Relaxed structures from a DFT study of N on Al's site in AlN (P63mc)

They can include metastable forms, forms that only their symmetry keeps from distorting, and reference structures, such as a clean host or a free molecule. Many lattices were held, and may come from another functional. Learned potentials proposed many of the starting structures, and made any amorphous part.

A supercell with the defect (35 Al and 37 N atoms, charge +2), relaxed in r2SCAN:
72
Lattice="-7.7678 -2.6908 -4.9789 7.7678 2.6908 -4.9789 4.6607 -8.0725 4.9789" pbc="T T T"
N -1.53 -0.904 -8.054
N 1.59 -0.906 -8.042
Al 0.03 -1.79 -7.452
N -1.553 -4.479 -5.634
N 4.648 -4.514 -5.577
N 1.583 -4.448 -5.56
N -3.096 -1.808 -5.636
N 0.066 -1.786 -5.555
N 3.375 -1.642 -5.481
N 4.664 0.586 -5.48
Al 1.56 -6.281 -4.972
Al 4.646 -6.312 -4.976
Al -3.096 -3.588 -5.027
Al 0.006 -3.586 -4.981
Al -1.541 -0.903 -4.99
N 4.662 -0.898 -4.966
Al 1.58 -0.834 -4.951
Al 3.159 -3.607 -4.948
Al 6.26 1.746 -4.947
N 4.662 -0.898 -3.393
N -1.564 -6.252 -3.066
N 1.551 -6.279 -3.076
N 4.658 -6.287 -3.079
N 7.796 -6.294 -3.067
N -4.66 -6.247 -3.066
N -3.104 -3.589 -3.148
N -0.028 -3.597 -3.061
N 3.103 -3.599 -3.077
N 6.206 -3.606 -3.076
N -1.572 -0.921 -3.068
N 1.552 -0.887 -3.083
N 7.773 -0.886 -3.081
Al 3.077 -1.813 -2.555
Al 6.251 -1.818 -2.555
Al 4.665 0.937 -2.554
Al -3.115 -7.182 -2.5
Al -0.009 -7.155 -2.488
Al 3.104 -7.172 -2.481
Al 6.216 -7.172 -2.498
Al -4.605 -4.457 -2.517
Al -1.604 -4.459 -2.519
Al 1.534 -4.493 -2.486
Al 4.653 -4.504 -2.469
Al 7.78 -4.496 -2.487
Al -3.104 -1.853 -2.522
Al -0.002 -1.794 -2.495
Al 9.332 -1.785 -2.487
N 3.133 -1.782 -0.66
N -1.548 -9.864 -0.577
N 3.089 -7.179 -0.581
N 6.203 -7.163 -0.599
N -0.04 -7.132 -0.583
N 1.497 -4.471 -0.582
N 4.645 -4.486 -0.575
N 7.785 -4.523 -0.582
N 10.845 -4.549 -0.586
N 0.024 -1.784 -0.596
N -1.821 -4.335 -0.5
Al 0.006 -8.961 -0.011
Al -1.621 -6.305 0.03
Al 1.538 -6.269 0.013
Al 4.639 -6.279 0.009
Al 7.726 -6.312 0.029
Al 3.092 -3.574 -0.01
Al 6.21 -3.591 -0.01
Al -0.018 -3.531 0.029
Al 1.586 -0.891 -0.007
N 1.551 -6.269 1.912
N 4.651 -6.287 1.909
N 7.758 -6.271 1.902
Al 3.093 -7.19 2.488
Al 6.204 -7.167 2.51

A supercell with the defect (35 Al and 37 N atoms, charge +2), relaxed in HSE06:
72
Lattice="-7.7678 -2.6908 -4.9789 7.7678 2.6908 -4.9789 4.6607 -8.0725 4.9789" pbc="T T T"
N -1.53 -0.905 -8.055
N 1.593 -0.907 -8.04
Al 0.031 -1.79 -7.451
N -1.553 -4.478 -5.638
N 4.647 -4.514 -5.577
N 1.585 -4.446 -5.559
N -3.096 -1.809 -5.64
N 0.069 -1.786 -5.553
N 3.398 -1.629 -5.471
N 4.664 0.561 -5.47
Al 1.56 -6.281 -4.972
Al 4.645 -6.314 -4.976
Al -3.096 -3.588 -5.029
Al 0.005 -3.586 -4.981
Al -1.541 -0.904 -4.99
N 4.661 -0.898 -4.966
Al 1.585 -0.833 -4.951
Al 3.162 -3.605 -4.948
Al 6.259 1.742 -4.947
N 4.662 -0.898 -3.42
N -3.104 -3.588 -3.152
N -1.565 -6.25 -3.064
N 1.551 -6.279 -3.076
N 4.658 -6.287 -3.078
N 7.798 -6.295 -3.065
N -4.659 -6.245 -3.064
N -0.03 -3.598 -3.059
N 3.103 -3.598 -3.077
N 6.206 -3.606 -3.076
N -1.573 -0.923 -3.067
N 1.553 -0.886 -3.083
N 7.772 -0.886 -3.081
Al 3.079 -1.812 -2.56
Al 6.249 -1.817 -2.56
Al 4.665 0.935 -2.56
Al -3.115 -7.182 -2.5
Al -0.009 -7.154 -2.488
Al 3.103 -7.173 -2.481
Al 6.216 -7.172 -2.499
Al -4.601 -4.455 -2.514
Al -1.607 -4.457 -2.516
Al 1.533 -4.493 -2.486
Al 4.652 -4.504 -2.468
Al 7.78 -4.496 -2.487
Al -3.104 -1.856 -2.519
Al -0.001 -1.794 -2.495
Al 9.332 -1.784 -2.486
N 3.135 -1.782 -0.664
N -1.548 -9.864 -0.576
N 3.088 -7.18 -0.58
N 6.203 -7.163 -0.599
N -0.042 -7.13 -0.582
N 10.844 -4.552 -0.585
N 1.494 -4.47 -0.581
N 4.644 -4.485 -0.574
N 7.786 -4.525 -0.581
N 0.024 -1.784 -0.596
N -1.843 -4.323 -0.491
Al 0.007 -8.96 -0.012
Al -1.624 -6.304 0.03
Al 1.537 -6.268 0.013
Al 4.639 -6.279 0.009
Al 7.726 -6.316 0.03
Al 3.091 -3.573 -0.011
Al 6.21 -3.591 -0.011
Al -0.023 -3.53 0.028
Al 1.587 -0.891 -0.008
N 1.551 -6.268 1.913
N 4.651 -6.287 1.91
N 7.759 -6.271 1.902
Al 3.093 -7.19 2.488
Al 6.203 -7.167 2.511

A supercell with the defect (35 Al and 37 N atoms, charge +2), relaxed in PBEsol:
72
Lattice="-7.7678 -2.6908 -4.9789 7.7678 2.6908 -4.9789 4.6607 -8.0725 4.9789" pbc="T T T"
N -1.53 -0.906 -8.054
N 1.591 -0.907 -8.039
Al 0.029 -1.791 -7.452
N -1.554 -4.479 -5.636
N 4.646 -4.515 -5.58
N 1.584 -4.445 -5.559
N -3.095 -1.809 -5.637
N 0.07 -1.787 -5.552
N 3.396 -1.63 -5.472
N 4.664 0.562 -5.471
Al 1.561 -6.278 -4.974
Al 4.643 -6.313 -4.978
Al -3.096 -3.589 -5.024
Al 0.003 -3.587 -4.98
Al 3.16 -3.599 -4.951
Al -1.54 -0.905 -4.989
N 4.662 -0.898 -4.966
Al 1.589 -0.836 -4.955
Al 6.255 1.74 -4.95
N 4.662 -0.898 -3.416
N -1.564 -6.251 -3.064
N 1.552 -6.278 -3.076
N 4.656 -6.287 -3.079
N 7.798 -6.293 -3.064
N -4.661 -6.245 -3.065
N -3.104 -3.588 -3.146
N -0.03 -3.598 -3.059
N 3.103 -3.598 -3.077
N 6.204 -3.606 -3.075
N -1.572 -0.922 -3.066
N 1.554 -0.885 -3.084
N 7.77 -0.886 -3.081
Al 3.084 -1.81 -2.559
Al 6.244 -1.815 -2.559
Al 4.665 0.929 -2.558
Al -3.116 -7.183 -2.503
Al -0.008 -7.155 -2.489
Al 3.103 -7.174 -2.482
Al 6.216 -7.171 -2.502
Al -4.604 -4.456 -2.508
Al -1.605 -4.459 -2.51
Al 1.535 -4.492 -2.487
Al 4.651 -4.504 -2.469
Al 7.778 -4.494 -2.487
Al -3.104 -1.853 -2.514
Al 0.001 -1.793 -2.497
Al 9.33 -1.784 -2.488
N 3.135 -1.781 -0.663
N -1.547 -9.864 -0.574
N 3.089 -7.181 -0.58
N 6.205 -7.162 -0.602
N -0.041 -7.129 -0.582
N 10.843 -4.552 -0.587
N 1.494 -4.47 -0.581
N 4.643 -4.486 -0.573
N 7.786 -4.524 -0.581
N 0.025 -1.784 -0.597
N -1.841 -4.324 -0.491
Al 0.009 -8.959 -0.011
Al -1.623 -6.3 0.027
Al 1.539 -6.268 0.012
Al 4.641 -6.281 0.008
Al 7.732 -6.316 0.026
Al 3.089 -3.572 -0.01
Al 6.21 -3.591 -0.01
Al -0.026 -3.534 0.025
Al 1.587 -0.892 -0.007
N 1.55 -6.267 1.913
N 4.651 -6.288 1.909
N 7.759 -6.272 1.903
Al 3.093 -7.19 2.486
Al 6.205 -7.167 2.51

A supercell with the defect (35 Al and 37 N atoms, charge +2), relaxed in RPBE:
72
Lattice="-7.7678 -2.6908 -4.9789 7.7678 2.6908 -4.9789 4.6607 -8.0725 4.9789" pbc="T T T"
N -1.531 -0.905 -8.054
N 1.59 -0.907 -8.04
Al 0.029 -1.791 -7.453
N -1.553 -4.479 -5.634
N 4.646 -4.514 -5.58
N 1.583 -4.446 -5.56
N -3.096 -1.808 -5.635
N 0.068 -1.788 -5.553
N 3.38 -1.639 -5.478
N 4.664 0.581 -5.477
Al 1.56 -6.278 -4.974
Al 4.643 -6.313 -4.978
Al -3.096 -3.589 -5.023
Al 0.004 -3.587 -4.98
Al 3.158 -3.602 -4.951
Al -1.54 -0.905 -4.989
N 4.662 -0.898 -4.965
Al 1.585 -0.836 -4.955
Al 6.255 1.744 -4.951
N 4.662 -0.898 -3.396
N -1.564 -6.252 -3.065
N 1.552 -6.279 -3.077
N 4.657 -6.287 -3.079
N 7.797 -6.293 -3.065
N -4.661 -6.246 -3.065
N -3.104 -3.588 -3.145
N -0.028 -3.598 -3.059
N 3.103 -3.598 -3.076
N 6.205 -3.606 -3.075
N -1.572 -0.921 -3.067
N 1.554 -0.886 -3.083
N 7.77 -0.887 -3.081
Al 3.081 -1.811 -2.555
Al 6.245 -1.816 -2.555
Al 4.665 0.932 -2.554
Al -3.116 -7.183 -2.503
Al -0.008 -7.155 -2.49
Al 3.103 -7.174 -2.482
Al 6.216 -7.172 -2.502
Al -4.606 -4.458 -2.511
Al -1.603 -4.46 -2.513
Al 1.535 -4.493 -2.487
Al 4.652 -4.504 -2.47
Al 7.779 -4.494 -2.488
Al -3.104 -1.851 -2.516
Al 0 -1.794 -2.497
Al 9.33 -1.784 -2.488
N 3.135 -1.782 -0.66
N -1.547 -9.864 -0.574
N 3.089 -7.181 -0.58
N 6.205 -7.163 -0.602
N -0.04 -7.13 -0.582
N 1.495 -4.471 -0.582
N 4.644 -4.486 -0.573
N 7.786 -4.522 -0.581
N 10.843 -4.55 -0.587
N 0.024 -1.784 -0.597
N -1.826 -4.334 -0.497
Al 0.008 -8.959 -0.011
Al -1.621 -6.301 0.027
Al 1.539 -6.269 0.012
Al 4.641 -6.281 0.008
Al 7.732 -6.313 0.026
Al 3.09 -3.573 -0.01
Al 6.211 -3.591 -0.01
Al -0.023 -3.535 0.025
Al 1.586 -0.892 -0.006
N 1.55 -6.268 1.912
N 4.652 -6.288 1.909
N 7.759 -6.272 1.903
Al 3.093 -7.189 2.486
Al 6.205 -7.168 2.51
